Relaxed structures from a DFT study of SiH adsorbed on Mo(110) precovered with 10.7 F per nm²

They can include metastable forms and reference structures, such as a clean host or a free molecule. Learned potentials proposed many of the starting structures, and made any amorphous part.

A slab (F12HMo64Si), relaxed in rev-vdW-DF2 with the first 32 atoms held:
78
Lattice="10.9074 0 0 -3.6358 10.2836 0 0 0 22.5" pbc="T T F"
Mo 0 0 6
Mo 2.727 0 6
Mo 5.454 0 6
Mo 8.181 0 6
Mo -0.909 2.571 6
Mo 1.818 2.571 6
Mo 4.545 2.571 6
Mo 7.272 2.571 6
Mo -1.818 5.142 6
Mo 0.909 5.142 6
Mo 3.636 5.142 6
Mo 6.363 5.142 6
Mo -2.727 7.713 6
Mo 0 7.713 6
Mo 2.727 7.713 6
Mo 5.454 7.713 6
Mo 0.909 1.285 8.226
Mo 3.636 1.285 8.226
Mo 6.363 1.285 8.226
Mo 9.089 1.285 8.226
Mo 0 3.856 8.226
Mo 2.727 3.856 8.226
Mo 5.454 3.856 8.226
Mo 8.181 3.856 8.226
Mo -0.909 6.427 8.226
Mo 1.818 6.427 8.226
Mo 4.545 6.427 8.226
Mo 7.272 6.427 8.226
Mo -1.818 8.998 8.226
Mo 0.909 8.998 8.226
Mo 3.636 8.998 8.226
Mo 6.363 8.998 8.226
Mo -0.001 0.04 10.386
Mo 2.72 0.009 10.433
Mo 5.467 0.003 10.449
Mo 8.176 0.014 10.44
Mo 3.635 5.125 10.376
Mo 6.384 5.134 10.419
Mo 0.919 5.16 10.445
Mo 5.461 7.717 10.405
Mo -0.9 2.568 10.549
Mo 1.833 2.558 10.542
Mo 4.559 2.552 10.543
Mo -1.819 5.155 10.456
Mo -2.699 7.685 10.466
Mo 0.029 7.696 10.508
Mo 2.723 7.72 10.471
Mo 7.286 2.566 10.551
Mo 4.598 6.338 12.503
Mo 6.332 8.98 12.508
Mo -1.904 9.053 12.509
Mo -0.074 3.917 12.634
Mo 8.127 3.907 12.639
Mo 0.863 9.035 12.604
Mo 6.411 1.108 12.742
Mo 2.692 3.962 12.653
Mo 5.441 3.966 12.691
Mo 1.937 6.299 12.7
Mo 7.297 6.481 12.688
Mo 3.63 8.886 12.666
Mo 0.928 1.075 12.79
Mo 3.716 1.118 12.774
Mo 9.114 1.089 12.773
Mo -0.873 6.325 12.761
F -0.641 8.309 14.012
F 1.295 3.302 14.081
F 4.002 3.28 14.116
F 2.122 8.328 14.122
F 9.476 3.47 14.168
F 6.759 3.663 14.244
F 2.368 0.983 14.34
F 7.781 1.171 14.337
F 0.609 6.059 14.3
F 8.619 6.226 14.317
F 5.12 0.996 14.356
F -0.394 1.112 14.361
Si 5.458 7.636 14.396
H 5.42 7.711 15.892

A slab (F12HMo64Si), relaxed in rev-vdW-DF2 with the first 32 atoms held:
78
Lattice="10.9074 0 0 -3.6358 10.2836 0 0 0 22.5" pbc="T T F"
Mo 0 0 6
Mo 2.727 0 6
Mo 5.454 0 6
Mo 8.181 0 6
Mo -0.909 2.571 6
Mo 1.818 2.571 6
Mo 4.545 2.571 6
Mo 7.272 2.571 6
Mo -1.818 5.142 6
Mo 0.909 5.142 6
Mo 3.636 5.142 6
Mo 6.363 5.142 6
Mo -2.727 7.713 6
Mo 0 7.713 6
Mo 2.727 7.713 6
Mo 5.454 7.713 6
Mo 0.909 1.285 8.226
Mo 3.636 1.285 8.226
Mo 6.363 1.285 8.226
Mo 9.089 1.285 8.226
Mo 0 3.856 8.226
Mo 2.727 3.856 8.226
Mo 5.454 3.856 8.226
Mo 8.181 3.856 8.226
Mo -0.909 6.427 8.226
Mo 1.818 6.427 8.226
Mo 4.545 6.427 8.226
Mo 7.272 6.427 8.226
Mo -1.818 8.998 8.226
Mo 0.909 8.998 8.226
Mo 3.636 8.998 8.226
Mo 6.363 8.998 8.226
Mo 0.001 0.017 10.376
Mo 8.159 0.008 10.419
Mo 0.916 5.132 10.433
Mo 3.637 5.102 10.385
Mo 6.367 5.128 10.439
Mo 9.075 5.139 10.449
Mo 5.447 7.71 10.405
Mo -0.919 10.265 10.445
Mo 1.802 2.584 10.542
Mo 9.983 2.59 10.544
Mo -2.722 7.705 10.472
Mo -0.028 7.729 10.508
Mo 2.699 7.741 10.467
Mo 1.819 10.27 10.454
Mo 4.535 2.573 10.55
Mo 7.256 2.577 10.552
Mo 1.904 6.371 12.509
Mo 4.576 6.444 12.506
Mo 6.309 9.087 12.505
Mo 3.713 1.224 12.636
Mo 6.415 1.233 12.642
Mo -0.864 6.388 12.605
Mo 0.946 1.179 12.653
Mo 9.104 1.176 12.689
Mo 8.131 4.035 12.744
Mo 7.278 6.538 12.665
Mo 3.611 8.947 12.687
Mo -1.938 9.127 12.697
Mo -0.081 4.024 12.775
Mo 2.707 4.066 12.79
Mo 5.428 4.055 12.772
Mo 0.875 9.101 12.759
F 0.64 7.116 14.011
F 2.342 1.839 14.081
F -0.364 1.863 14.115
F -2.122 7.088 14.126
F 7.787 1.497 14.24
F 5.07 1.662 14.175
F 6.76 3.975 14.338
F 1.268 4.156 14.341
F 2.289 9.195 14.317
F -0.61 9.364 14.298
F 4.03 4.02 14.36
F 9.422 4.145 14.358
Si 5.445 7.786 14.396
H 5.478 7.718 15.892

A slab (F12HMo64Si), relaxed in rev-vdW-DF2 with the first 32 atoms held:
78
Lattice="10.9074 0 0 -3.6358 10.2836 0 0 0 22.5" pbc="T T F"
Mo 0 0 6
Mo 2.727 0 6
Mo 5.454 0 6
Mo 8.181 0 6
Mo -0.909 2.571 6
Mo 1.818 2.571 6
Mo 4.545 2.571 6
Mo 7.272 2.571 6
Mo -1.818 5.142 6
Mo 0.909 5.142 6
Mo 3.636 5.142 6
Mo 6.363 5.142 6
Mo -2.727 7.713 6
Mo 0 7.713 6
Mo 2.727 7.713 6
Mo 5.454 7.713 6
Mo 0.909 1.285 8.226
Mo 3.636 1.285 8.226
Mo 6.363 1.285 8.226
Mo 9.089 1.285 8.226
Mo 0 3.856 8.226
Mo 2.727 3.856 8.226
Mo 5.454 3.856 8.226
Mo 8.181 3.856 8.226
Mo -0.909 6.427 8.226
Mo 1.818 6.427 8.226
Mo 4.545 6.427 8.226
Mo 7.272 6.427 8.226
Mo -1.818 8.998 8.226
Mo 0.909 8.998 8.226
Mo 3.636 8.998 8.226
Mo 6.363 8.998 8.226
Mo 0.031 0.024 10.423
Mo -0.894 2.549 10.443
Mo 3.625 5.125 10.409
Mo -0.007 7.71 10.45
Mo 5.455 7.708 10.428
Mo 2.725 0.013 10.466
Mo 8.174 0.001 10.481
Mo 7.293 2.548 10.454
Mo 1.817 2.575 10.507
Mo 4.55 2.564 10.457
Mo 0.901 5.13 10.475
Mo 6.379 5.125 10.467
Mo 9.091 5.135 10.481
Mo -2.68 7.686 10.46
Mo 2.728 7.697 10.498
Mo 1.835 10.273 10.504
Mo 6.46 8.93 12.5
Mo 8.294 3.698 12.646
Mo 5.454 3.797 12.567
Mo -0.031 3.922 12.634
Mo 2.868 3.928 12.64
Mo 4.604 6.343 12.638
Mo 1.807 6.484 12.604
Mo 0.968 9.012 12.581
Mo 0.848 1.169 12.701
Mo 3.693 1.269 12.664
Mo 6.433 1.28 12.686
Mo 9.143 1.262 12.683
Mo 7.157 6.39 12.656
Mo -0.803 6.476 12.742
Mo -1.788 8.983 12.666
Mo 3.907 8.919 12.816
F 1.312 2.998 13.964
F 2.198 0.413 14.137
F 4.937 0.378 14.104
F 3.943 2.917 14.15
F 6.711 3.075 14.122
F 8.32 5.37 14.059
F 2.967 5.576 14.124
F 2.165 8.161 14.099
F 7.628 0.41 14.186
F 10.402 1.094 14.332
F -0.026 5.254 14.29
F -1.284 7.79 14.314
Si 5.676 7.679 14.456
H 5.633 7.638 15.955

A slab (F12HMo64Si), relaxed in rev-vdW-DF2 with the first 32 atoms held:
78
Lattice="10.9074 0 0 -3.6358 10.2836 0 0 0 22.5" pbc="T T F"
Mo 0 0 6
Mo 2.727 0 6
Mo 5.454 0 6
Mo 8.181 0 6
Mo -0.909 2.571 6
Mo 1.818 2.571 6
Mo 4.545 2.571 6
Mo 7.272 2.571 6
Mo -1.818 5.142 6
Mo 0.909 5.142 6
Mo 3.636 5.142 6
Mo 6.363 5.142 6
Mo -2.727 7.713 6
Mo 0 7.713 6
Mo 2.727 7.713 6
Mo 5.454 7.713 6
Mo 0.909 1.285 8.226
Mo 3.636 1.285 8.226
Mo 6.363 1.285 8.226
Mo 9.089 1.285 8.226
Mo 0 3.856 8.226
Mo 2.727 3.856 8.226
Mo 5.454 3.856 8.226
Mo 8.181 3.856 8.226
Mo -0.909 6.427 8.226
Mo 1.818 6.427 8.226
Mo 4.545 6.427 8.226
Mo 7.272 6.427 8.226
Mo -1.818 8.998 8.226
Mo 0.909 8.998 8.226
Mo 3.636 8.998 8.226
Mo 6.363 8.998 8.226
Mo -0.888 2.544 10.442
Mo 1.826 2.566 10.43
Mo 3.666 5.16 10.413
Mo 7.272 10.242 10.425
Mo 4.567 2.556 10.463
Mo 7.275 2.569 10.453
Mo -1.802 5.133 10.483
Mo 0.93 5.135 10.477
Mo 6.371 5.151 10.476
Mo 0.01 7.712 10.457
Mo 2.724 7.722 10.479
Mo 5.461 7.712 10.483
Mo 8.178 7.708 10.452
Mo -0.893 10.27 10.465
Mo 1.821 10.282 10.504
Mo 4.546 10.28 10.487
Mo 0.901 1.165 12.613
Mo 3.548 1.337 12.639
Mo 8.378 3.758 12.594
Mo 2.906 3.879 12.62
Mo -0.889 6.344 12.585
Mo 4.522 6.328 12.64
Mo 3.718 8.953 12.636
Mo 6.465 8.984 12.64
Mo 6.44 1.384 12.713
Mo 9.054 1.362 12.655
Mo 0.187 3.75 12.708
Mo 5.533 3.813 12.663
Mo 1.793 6.378 12.67
Mo 7.317 6.421 12.658
Mo -1.752 8.917 12.665
Mo 0.836 8.896 12.698
F 4.873 0.417 13.995
F 7.581 0.311 14.134
F 10.263 0.426 14.118
F 8.524 5.422 14.077
F 0.294 5.544 14.149
F 5.832 5.509 14.09
F 4.958 8.048 14.072
F 2.219 8.168 14.118
F 3.063 5.572 14.163
F 7.669 8.142 14.162
F 6.113 2.73 14.341
F -0.508 8.748 14.341
Si 1.936 2.483 14.409
H 1.908 2.544 15.907

A slab (F12Mo64), relaxed in rev-vdW-DF2 with the first 32 atoms held:
76
Lattice="10.9074 0 0 -3.6358 10.2836 0 0 0 22.5" pbc="T T F"
Mo 0 0 6
Mo 2.727 0 6
Mo 5.454 0 6
Mo 8.181 0 6
Mo -0.909 2.571 6
Mo 1.818 2.571 6
Mo 4.545 2.571 6
Mo 7.272 2.571 6
Mo -1.818 5.142 6
Mo 0.909 5.142 6
Mo 3.636 5.142 6
Mo 6.363 5.142 6
Mo -2.727 7.713 6
Mo 0 7.713 6
Mo 2.727 7.713 6
Mo 5.454 7.713 6
Mo 0.909 1.285 8.226
Mo 3.636 1.285 8.226
Mo 6.363 1.285 8.226
Mo 9.089 1.285 8.226
Mo 0 3.856 8.226
Mo 2.727 3.856 8.226
Mo 5.454 3.856 8.226
Mo 8.181 3.856 8.226
Mo -0.909 6.427 8.226
Mo 1.818 6.427 8.226
Mo 4.545 6.427 8.226
Mo 7.272 6.427 8.226
Mo -1.818 8.998 8.226
Mo 0.909 8.998 8.226
Mo 3.636 8.998 8.226
Mo 6.363 8.998 8.226
Mo 2.712 0.008 10.427
Mo 5.454 0.016 10.434
Mo 8.175 0.015 10.441
Mo 10.886 0.013 10.413
Mo -1.805 5.146 10.437
Mo 3.653 5.149 10.414
Mo 6.38 5.147 10.421
Mo 0.93 5.157 10.446
Mo 5.463 7.713 10.422
Mo -0.889 2.558 10.542
Mo 1.841 2.554 10.539
Mo -2.698 7.682 10.457
Mo 0.027 7.694 10.505
Mo 2.724 7.727 10.463
Mo 4.553 2.559 10.56
Mo 7.286 2.567 10.562
Mo 4.646 6.383 12.532
Mo 6.307 8.947 12.519
Mo -1.912 9.039 12.507
Mo -0.04 3.9 12.613
Mo 8.149 3.898 12.607
Mo 7.302 6.468 12.604
Mo 3.623 8.932 12.57
Mo 0.85 9.047 12.6
Mo 2.71 3.983 12.687
Mo 5.452 4.001 12.707
Mo -0.864 6.306 12.745
Mo 1.953 6.305 12.71
Mo 0.931 1.046 12.799
Mo 3.7 1.101 12.767
Mo 6.392 1.115 12.751
Mo 9.092 1.088 12.805
F -0.652 8.277 14.006
F 9.48 3.234 14.075
F 1.294 3.329 14.105
F 2.161 8.255 14.064
F 4.034 3.48 14.194
F 6.797 3.617 14.22
F 2.376 1.03 14.347
F 0.607 6.048 14.292
F 8.555 6.17 14.269
F 10.505 0.913 14.375
F 5.096 1.131 14.351
F 7.749 1.112 14.365
